Relaxed point defects in Bi4Si3O12 (I-43d)

Each is one defect in a periodic cell, named by the atoms that it adds and removes. Nearby atoms may have rearranged, and its site needn't be the most stable one. Unless it was free, the lattice is the bulk crystal's, which may come from another functional.

One O vacancy (Bi16O47Si12), relaxed in r2SCAN:
75
Lattice="0 0 -10.3123 0 10.3123 0 10.3123 0 0" pbc="T T T"
O 1.21 7.171 -9.919
O 9.087 8.378 -9.893
O 8.901 2.249 -9.691
O 1.325 3.063 -9.65
Bi 9.448 4.349 -9.477
O 7.156 0.396 -9.098
Bi 0.736 1.017 -9.06
O 3.225 4.797 -9.127
O 7.343 4.626 -8.985
Si 0 7.776 -9.002
O 2.924 0.745 -8.82
Bi 3.428 6.888 -8.611
Bi 6.845 8.61 -8.601
O 4.735 9.157 -8.395
O 5.53 6.412 -8.314
O 9.721 6.535 -8.117
O 0.591 8.967 -8.05
Si 3.858 0.029 -7.697
Si 6.451 5.193 -7.746
O 9.696 3.794 -7.349
O 5.586 3.953 -7.138
O 4.787 1.204 -7.046
Bi 6.893 1.699 -6.881
Bi 3.492 3.436 -6.901
Si 0.032 2.492 -6.584
O 7.355 5.799 -6.53
O 2.977 9.684 -6.488
O 3.188 5.543 -6.392
O 7.134 9.905 -6.376
Bi 9.443 5.997 -6.023
Bi 0.886 9.383 -5.915
O 9.168 1.801 -5.67
O 1.375 7.333 -5.733
O 8.985 8.119 -5.729
O 1.277 2.993 -5.642
Si 2.603 6.418 -5.152
Si 7.74 9.007 -5.156
O 6.407 1.977 -4.768
O 3.963 3.184 -4.786
O 6.518 8.11 -4.559
O 3.806 7.318 -4.528
Bi 6.018 6.008 -4.29
Bi 4.308 9.44 -4.276
O 1.969 5.496 -3.973
Si 5.172 2.568 -3.874
O 8.328 9.906 -3.929
O 8.126 5.758 -3.811
O 2.179 9.644 -3.794
Bi 8.624 1.69 -3.498
Bi 1.719 3.394 -3.491
O 9.934 3.941 -3.271
O 0.399 1.178 -3.242
O 4.56 1.355 -2.971
O 5.765 3.794 -2.976
Si 9.029 5.132 -2.605
Si 1.286 10.293 -2.574
O 5.782 6.524 -2.193
O 4.541 8.947 -2.185
O 9.909 6.344 -1.959
O 0.378 9.07 -1.994
Bi 1.69 6.867 -1.713
Bi 8.592 8.625 -1.69
O 2.185 0.623 -1.401
O 8.136 4.484 -1.402
Si 5.156 7.732 -1.292
O 8.333 0.433 -1.245
O 1.94 4.764 -1.232
Bi 6.019 4.282 -0.873
Bi 4.214 0.871 -0.848
O 6.481 2.19 -0.595
O 3.758 2.976 -0.619
O 3.939 7.116 -0.398
O 6.367 8.347 -0.389
Si 7.723 1.314 -0.011
Si 2.558 3.892 0
